Relaxed crystal structures

BaCaZr8(PO4)12 (P-1), relaxed in r2SCAN+rVV10:
{"group": "P-1", "cell": {"a": 8.646, "b": 9.291, "c": 12.676, "alpha": 95.63, "beta": 90.01, "gamma": 90.08}, "sites": [["Ba", "1a", 0, 0, 0], ["Ca", "1h", 0.5, 0.5, 0.5], ["Zr", "2i", -0.0018, 0.2857, 0.3533], ["Zr", "2i", 0.0048, 0.302, 0.8443], ["Zr", "2i", 0.4943, 0.7946, 0.3566], ["Zr", "2i", 0.5021, 0.7949, 0.8563], ["P", "2i", 0.135, 0.3449, 0.1074], ["P", "2i", 0.1491, 0.6308, 0.3954], ["P", "2i", 0.2196, 0.0027, 0.7517], ["P", "2i", 0.2929, 0.5041, 0.739], ["P", "2i", 0.3499, 0.858, 0.1078], ["P", "2i", 0.3603, 0.1447, 0.3933], ["O", "2i", 0.0357, 0.2669, 0.1847], ["O", "2i", 0.0424, 0.6821, 0.4871], ["O", "2i", 0.1038, 0.2738, -0.0055], ["O", "2i", 0.0905, 0.5043, 0.1113], ["O", "2i", 0.087, 0.0894, 0.8086], ["O", "2i", 0.1031, 0.7082, 0.299], ["O", "2i", 0.1438, 0.4667, 0.3688], ["O", "2i", 0.1523, 0.8832, 0.6742], ["O", "2i", 0.1826, 0.8049, 0.0878], ["O", "2i", 0.1868, 0.5727, 0.6618], ["O", "2i", 0.1886, 0.1594, 0.3696], ["O", "2i", 0.2041, 0.3923, 0.7964], ["O", "2i", 0.3065, 0.3321, 0.133], ["O", "2i", 0.3161, 0.9401, 0.8379], ["O", "2i", 0.3139, 0.1043, 0.6883], ["O", "2i", 0.3187, 0.6696, 0.426], ["O", "2i", 0.3464, 0.0237, 0.1185], ["O", "2i", 0.3618, 0.6188, 0.8199], ["O", "2i", 0.4239, 0.4265, 0.6724], ["O", "2i", 0.3933, 0.9858, 0.4093], ["O", "2i", 0.409, 0.7983, 0.2089], ["O", "2i", 0.403, 0.2428, 0.4949], ["O", "2i", 0.4523, 0.8023, 0.0146], ["O", "2i", 0.4603, 0.1958, 0.305]]}

Ca2Al2Sn2O9 (Pbcn), relaxed in r2SCAN+rVV10:
{"group": "Pbcn", "cell": {"a": 8.974, "b": 5.488, "c": 14.842}, "sites": [["Ca", "8d", 0.0664, 0.1385, 0.1455], ["Al", "8d", 0.1567, 0.3088, 0.5287], ["Sn", "8d", 0.1556, 0.3653, 0.8338], ["O", "4c", 0, 0.4732, 0.25], ["O", "8d", 0.0157, 0.2268, 0.9267], ["O", "8d", 0.162, 0.309, 0.4092], ["O", "8d", 0.1669, 0.0345, 0.7718], ["O", "8d", 0.227, 0.4204, 0.0723]]}

Ag3SbO4 (P4122), relaxed in r2SCAN+rVV10:
{"group": "P4_122", "cell": {"a": 7.092, "c": 8.713}, "sites": [["Ag", "4a", 0, 0.1841, 0], ["Ag", "4a", 0, 0.743, 0], ["Ag", "4b", 0.5, 0.7976, 0], ["Sb", "4b", 0.5, 0.2777, 0], ["O", "8d", 0.0838, 0.3039, 0.7345], ["O", "8d", 0.3028, 0.4843, 0.9803]]}

Ag3SbO4 (C2221), relaxed in r2SCAN+rVV10:
{"group": "C222_1", "cell": {"a": 9.84, "b": 10.061, "c": 8.772}, "sites": [["Ag", "8c", 0.9136, 0.1032, 0.884], ["Ag", "8c", 0.6394, 0.3765, 0.9029], ["Ag", "8c", 0.8835, 0.6784, 0.8734], ["Sb", "8c", 0.1198, 0.397, 0.866], ["O", "8c", 0.8755, 0.2022, 0.6302], ["O", "8c", 0.817, 0.0975, 0.1638], ["O", "8c", 0.9136, 0.408, 0.8601], ["O", "8c", 0.6224, 0.0966, 0.9026]]}

Pb3TiO5 (Pmmn), relaxed in r2SCAN+rVV10:
{"group": "Pmmn", "origin": 2, "cell": {"a": 5.552, "b": 11.028, "c": 4.714}, "sites": [["Pb", "2a", 0.25, 0.25, 0.2355], ["Pb", "4e", 0.25, 0.5041, 0.7625], ["Ti", "2b", 0.25, 0.75, 0.3633], ["O", "2b", 0.25, 0.75, 0.997], ["O", "8g", 0.0098, 0.6281, 0.4861]]}

Sr3TiO5 (Pmmn), no spin, relaxed in r2SCAN+rVV10:
{"group": "Pmmn", "origin": 2, "cell": {"a": 5.832, "b": 11.759, "c": 3.807}, "sites": [["Sr", "2a", 0.25, 0.25, 0.2967], ["Sr", "4e", 0.25, 0.5368, 0.7545], ["Ti", "2b", 0.25, 0.75, 0.2485], ["O", "2b", 0.25, 0.75, 0.754], ["O", "8g", 0.0115, 0.6277, 0.2582]]}

Y2TiSnO7 (Imma), relaxed in r2SCAN+rVV10:
{"group": "Imma", "cell": {"a": 7.206, "b": 7.25, "c": 10.23}, "sites": [["Y", "4a", 0, 0, 0], ["Y", "4c", 0.25, 0.25, 0.25], ["Ti", "4b", 0, 0, 0.5], ["Sn", "4d", 0.25, 0.25, 0.75], ["O", "4e", 0, 0.25, 0.1264], ["O", "4e", 0, 0.25, 0.4299], ["O", "4e", 0, 0.25, 0.8437], ["O", "16j", 0.2041, 0.0352, 0.6246]]}

Nd2MoTe4O14 (P-1), relaxed in r2SCAN+rVV10:
{"group": "P-1", "cell": {"a": 6.94, "b": 9.856, "c": 10.095, "alpha": 89.71, "beta": 72.43, "gamma": 86.59}, "sites": [["Nd", "2i", 0.1482, 0.1906, 0.4125], ["Nd", "2i", 0.2844, 0.9592, 0.7095], ["Mo", "2i", 0.023, 0.4627, 0.7316], ["Te", "2i", 0.1349, 0.2307, 0.0368], ["Te", "2i", 0.2399, 0.8913, 0.2148], ["Te", "2i", 0.426, 0.6639, 0.8751], ["Te", "2i", 0.4428, 0.7026, 0.454], ["O", "2i", -0.0007, 0.9162, 0.3653], ["O", "2i", 0.0822, 0.1085, 0.188], ["O", "2i", 0.1069, 0.384, 0.5652], ["O", "2i", 0.1075, 0.6487, 0.1424], ["O", "2i", 0.1371, 0.3877, 0.2644], ["O", "2i", 0.1891, 0.1073, 0.8936], ["O", "2i", 0.202, 0.7835, 0.5692], ["O", "2i", 0.2086, 0.7947, 0.905], ["O", "2i", 0.2406, 0.5059, 0.7737], ["O", "2i", 0.3676, 0.7302, 0.2872], ["O", "2i", 0.3793, 0.0064, 0.2947], ["O", "2i", 0.4073, 0.1458, 0.5452], ["O", "2i", 0.4295, 0.2165, 0.0398], ["O", "2i", 0.4811, 0.2743, 0.3084]]}
